Relaxed surfaces of Al3In2As5 (Pmn21)

Miller indices refer to the conventional cell with roughly a = 4.1 Å, b = 20.7 Å, c = 5.8 Å. A slab's termination, or an adsorbate's site, needn't be the most stable one. Unless it was free, the lattice is the bulk crystal's, which may come from another functional.

A (010) slab (6 Al, 10 As and 4 In atoms), relaxed in r2SCAN+rVV10:
20
Lattice="4.1164 0 0 0 5.8048 0 0 0 32.8533" pbc="T T F"
As 2.058 4.054 6.855
In 0 5.396 7.626
In 2.058 2.981 9.286
As 0 1.389 9.493
Al 0 0.047 11.538
As 2.058 4.464 11.504
As 0 1.561 13.477
Al 2.058 2.968 13.457
Al 0 0.069 15.446
As 2.058 4.455 15.433
As 0 1.552 17.42
Al 2.058 2.972 17.408
Al 0 0.066 19.397
As 2.058 4.463 19.377
As 0 1.562 21.35
Al 2.058 2.95 21.315
As 2.058 4.291 23.361
In 0 0.078 23.567
In 2.058 2.493 25.227
As 0 1.151 25.998

A (010) slab with O added as an adsorbate (12 Al, 20 As, 8 In and 1 O atoms), relaxed in r2SCAN+rVV10 with the first 32 atoms held:
41
Lattice="4.1164 5.8048 0 -4.1164 5.8048 0 0 0 32.8533" pbc="T T F"
As -2.058 4.054 5.605
As 2.058 4.054 5.605
In 0 5.396 6.376
In 0 11.2 6.376
In -2.058 2.981 8.036
In 2.058 2.981 8.036
As 0 1.389 8.243
As 0 7.194 8.243
Al 0 0.047 10.288
As -2.058 4.464 10.254
As 2.058 4.464 10.254
Al 0 5.852 10.288
As 0 1.561 12.227
Al -2.058 2.968 12.207
Al 2.058 2.968 12.207
As 0 7.366 12.227
Al 0 0.069 14.196
As -2.058 4.455 14.183
As 2.058 4.455 14.183
Al 0 5.874 14.196
As 0 1.552 16.17
Al -2.058 2.972 16.158
Al 2.058 2.972 16.158
As 0 7.357 16.17
Al 0 0.066 18.147
As -2.058 4.463 18.127
As 2.058 4.463 18.127
Al 0 5.87 18.147
As 0 1.562 20.1
Al -2.058 2.95 20.065
Al 2.058 2.95 20.065
As 0 7.367 20.1
As 2.153 4.349 22.071
As -2.027 4.141 22.211
In -0.018 5.876 22.215
In -3.97 5.914 22.351
In 1.925 8.033 24.1
In 1.146 3.359 24.215
As 0.091 1.122 24.812
As -0.127 6.533 24.796
O 0.695 5.048 25.325

A (010) slab with O added as an adsorbate (12 Al, 20 As, 8 In and 1 O atoms), relaxed in r2SCAN+rVV10 with the first 32 atoms held:
41
Lattice="4.1164 5.8048 0 -4.1164 5.8048 0 0 0 32.8533" pbc="T T F"
As -2.058 4.054 5.605
As 2.058 4.054 5.605
In 0 5.396 6.376
In 0 11.2 6.376
In -2.058 2.981 8.036
In 2.058 2.981 8.036
As 0 1.389 8.243
As 0 7.194 8.243
Al 0 0.047 10.288
As -2.058 4.464 10.254
As 2.058 4.464 10.254
Al 0 5.852 10.288
As 0 1.561 12.227
Al -2.058 2.968 12.207
Al 2.058 2.968 12.207
As 0 7.366 12.227
Al 0 0.069 14.196
As -2.058 4.455 14.183
As 2.058 4.455 14.183
Al 0 5.874 14.196
As 0 1.552 16.17
Al -2.058 2.972 16.158
Al 2.058 2.972 16.158
As 0 7.357 16.17
Al 0 0.066 18.147
As -2.058 4.463 18.127
As 2.058 4.463 18.127
Al 0 5.87 18.147
As 0 1.562 20.1
Al -2.058 2.95 20.065
Al 2.058 2.95 20.065
As 0 7.367 20.1
As 2.107 4.415 22.028
As -2.153 4.222 22.15
In -0.09 5.801 22.283
In 0.057 0.239 22.407
In 1.85 8.144 23.963
In -1.776 8.598 23.97
As -0.208 6.783 24.747
As -0.154 1.222 24.961
O 0.673 2.792 25.153

A (010) slab with O added as an adsorbate (12 Al, 20 As, 8 In and 1 O atoms), relaxed in r2SCAN+rVV10 with the first 32 atoms held:
41
Lattice="4.1164 5.8048 0 -4.1164 5.8048 0 0 0 32.8533" pbc="T T F"
As -2.058 4.054 5.605
As 2.058 4.054 5.605
In 0 5.396 6.376
In 0 11.2 6.376
In -2.058 2.981 8.036
In 2.058 2.981 8.036
As 0 1.389 8.243
As 0 7.194 8.243
Al 0 0.047 10.288
As -2.058 4.464 10.254
As 2.058 4.464 10.254
Al 0 5.852 10.288
As 0 1.561 12.227
Al -2.058 2.968 12.207
Al 2.058 2.968 12.207
As 0 7.366 12.227
Al 0 0.069 14.196
As -2.058 4.455 14.183
As 2.058 4.455 14.183
Al 0 5.874 14.196
As 0 1.552 16.17
Al -2.058 2.972 16.158
Al 2.058 2.972 16.158
As 0 7.357 16.17
Al 0 0.066 18.147
As -2.058 4.463 18.127
As 2.058 4.463 18.127
Al 0 5.87 18.147
As 0 1.562 20.1
Al -2.058 2.95 20.065
Al 2.058 2.95 20.065
As 0 7.367 20.1
As -2.051 4.261 22.147
As 2.054 4.26 22.148
In 0.001 0.058 22.23
In 0.002 5.888 22.342
In 1.885 8.403 24.149
In -1.881 8.404 24.152
As 0.002 1.275 24.574
As 0.002 6.81 24.843
O 0.003 11.467 25.48

A (010) slab with O added as an adsorbate (12 Al, 20 As, 8 In and 1 O atoms), relaxed in r2SCAN+rVV10 with the first 32 atoms held:
41
Lattice="4.1164 5.8048 0 -4.1164 5.8048 0 0 0 32.8533" pbc="T T F"
As -2.058 4.054 5.605
As 2.058 4.054 5.605
In 0 5.396 6.376
In 0 11.2 6.376
In -2.058 2.981 8.036
In 2.058 2.981 8.036
As 0 1.389 8.243
As 0 7.194 8.243
Al 0 0.047 10.288
As -2.058 4.464 10.254
As 2.058 4.464 10.254
Al 0 5.852 10.288
As 0 1.561 12.227
Al -2.058 2.968 12.207
Al 2.058 2.968 12.207
As 0 7.366 12.227
Al 0 0.069 14.196
As -2.058 4.455 14.183
As 2.058 4.455 14.183
Al 0 5.874 14.196
As 0 1.552 16.17
Al -2.058 2.972 16.158
Al 2.058 2.972 16.158
As 0 7.357 16.17
Al 0 0.066 18.147
As -2.058 4.463 18.127
As 2.058 4.463 18.127
Al 0 5.87 18.147
As 0 1.562 20.1
Al -2.058 2.95 20.065
Al 2.058 2.95 20.065
As 0 7.367 20.1
As -2.059 4.433 22.05
As 2.044 4.055 22.208
In 3.957 5.84 22.263
In 0.148 5.855 22.279
In 2.068 8.467 23.878
As -0.402 0.846 24.831
In 2.142 3.415 24.894
As 0.428 6.654 24.855
O 2.075 5.732 25.139

A (010) slab (12 Al, 20 As and 8 In atoms), relaxed in r2SCAN+rVV10 with the first 32 atoms held:
40
Lattice="4.1164 5.8048 0 -4.1164 5.8048 0 0 0 32.8533" pbc="T T F"
As -2.058 4.054 5.605
As 2.058 4.054 5.605
In 0 5.396 6.376
In 0 11.2 6.376
In -2.058 2.981 8.036
In 2.058 2.981 8.036
As 0 1.389 8.243
As 0 7.194 8.243
Al 0 0.047 10.288
As -2.058 4.464 10.254
As 2.058 4.464 10.254
Al 0 5.852 10.288
As 0 1.561 12.227
Al -2.058 2.968 12.207
Al 2.058 2.968 12.207
As 0 7.366 12.227
Al 0 0.069 14.196
As -2.058 4.455 14.183
As 2.058 4.455 14.183
Al 0 5.874 14.196
As 0 1.552 16.17
Al -2.058 2.972 16.158
Al 2.058 2.972 16.158
As 0 7.357 16.17
Al 0 0.066 18.147
As -2.058 4.463 18.127
As 2.058 4.463 18.127
Al 0 5.87 18.147
As 0 1.562 20.1
Al -2.058 2.95 20.065
Al 2.058 2.95 20.065
As 0 7.367 20.1
As 2.158 4.365 22.049
As -2.137 4.099 22.233
In -0.087 5.79 22.16
In 0.123 0.177 22.374
In 1.994 7.891 24.072
In 1.059 3.842 24.354
As 0.263 1.39 24.8
As 0.009 6.346 24.753

A (010) slab with S added as an adsorbate (12 Al, 20 As, 8 In and 1 S atoms), relaxed in r2SCAN+rVV10 with the first 32 atoms held:
41
Lattice="4.1164 5.8048 0 -4.1164 5.8048 0 0 0 32.8533" pbc="T T F"
As -2.058 4.054 5.605
As 2.058 4.054 5.605
In 0 5.396 6.376
In 0 11.2 6.376
In -2.058 2.981 8.036
In 2.058 2.981 8.036
As 0 1.389 8.243
As 0 7.194 8.243
Al 0 0.047 10.288
As -2.058 4.464 10.254
As 2.058 4.464 10.254
Al 0 5.852 10.288
As 0 1.561 12.227
Al -2.058 2.968 12.207
Al 2.058 2.968 12.207
As 0 7.366 12.227
Al 0 0.069 14.196
As -2.058 4.455 14.183
As 2.058 4.455 14.183
Al 0 5.874 14.196
As 0 1.552 16.17
Al -2.058 2.972 16.158
Al 2.058 2.972 16.158
As 0 7.357 16.17
Al 0 0.066 18.147
As -2.058 4.463 18.127
As 2.058 4.463 18.127
Al 0 5.87 18.147
As 0 1.562 20.1
Al -2.058 2.95 20.065
Al 2.058 2.95 20.065
As 0 7.367 20.1
As 2.137 4.304 22.115
As -2.048 4.19 22.179
In -0.005 5.836 22.194
In -4.02 5.92 22.353
In 2.028 8.175 24.107
In 1.25 3.289 24.321
As -0.255 7.011 24.542
As 0.04 1.077 24.818
S 0.246 5.13 25.701

A (010) slab with S added as an adsorbate (12 Al, 20 As, 8 In and 1 S atoms), relaxed in r2SCAN+rVV10 with the first 32 atoms held:
41
Lattice="4.1164 5.8048 0 -4.1164 5.8048 0 0 0 32.8533" pbc="T T F"
As -2.058 4.054 5.605
As 2.058 4.054 5.605
In 0 5.396 6.376
In 0 11.2 6.376
In -2.058 2.981 8.036
In 2.058 2.981 8.036
As 0 1.389 8.243
As 0 7.194 8.243
Al 0 0.047 10.288
As -2.058 4.464 10.254
As 2.058 4.464 10.254
Al 0 5.852 10.288
As 0 1.561 12.227
Al -2.058 2.968 12.207
Al 2.058 2.968 12.207
As 0 7.366 12.227
Al 0 0.069 14.196
As -2.058 4.455 14.183
As 2.058 4.455 14.183
Al 0 5.874 14.196
As 0 1.552 16.17
Al -2.058 2.972 16.158
Al 2.058 2.972 16.158
As 0 7.357 16.17
Al 0 0.066 18.147
As -2.058 4.463 18.127
As 2.058 4.463 18.127
Al 0 5.87 18.147
As 0 1.562 20.1
Al -2.058 2.95 20.065
Al 2.058 2.95 20.065
As 0 7.367 20.1
As -2.038 4.233 22.129
As 2.049 4.324 22.097
In 0.052 0.102 22.273
In -0.031 5.9 22.364
In 1.958 8.281 24.052
In -2.086 8.502 24.115
As -0.257 0.758 24.831
As -0.153 6.961 24.817
S 0.02 2.991 25.546

A (010) slab (12 Al, 20 As and 8 In atoms), relaxed in r2SCAN+rVV10 with the first 32 atoms held:
40
Lattice="4.1164 5.8048 0 -4.1164 5.8048 0 0 0 32.8533" pbc="T T F"
As -2.058 4.054 5.605
As 2.058 4.054 5.605
In 0 5.396 6.376
In 0 11.2 6.376
In -2.058 2.981 8.036
In 2.058 2.981 8.036
As 0 1.389 8.243
As 0 7.194 8.243
Al 0 0.047 10.288
As -2.058 4.464 10.254
As 2.058 4.464 10.254
Al 0 5.852 10.288
As 0 1.561 12.227
Al -2.058 2.968 12.207
Al 2.058 2.968 12.207
As 0 7.366 12.227
Al 0 0.069 14.196
As -2.058 4.455 14.183
As 2.058 4.455 14.183
Al 0 5.874 14.196
As 0 1.552 16.17
Al -2.058 2.972 16.158
Al 2.058 2.972 16.158
As 0 7.357 16.17
Al 0 0.066 18.147
As -2.058 4.463 18.127
As 2.058 4.463 18.127
Al 0 5.87 18.147
As 0 1.562 20.1
Al -2.058 2.95 20.065
Al 2.058 2.95 20.065
As 0 7.367 20.1
As -2.063 4.291 22.11
As 2.053 4.289 22.113
In -0.006 0.077 22.317
In -0.005 5.882 22.317
In -2.071 8.293 23.978
In 2.048 8.297 23.975
As -0.008 6.955 24.75
As -0.011 1.149 24.751
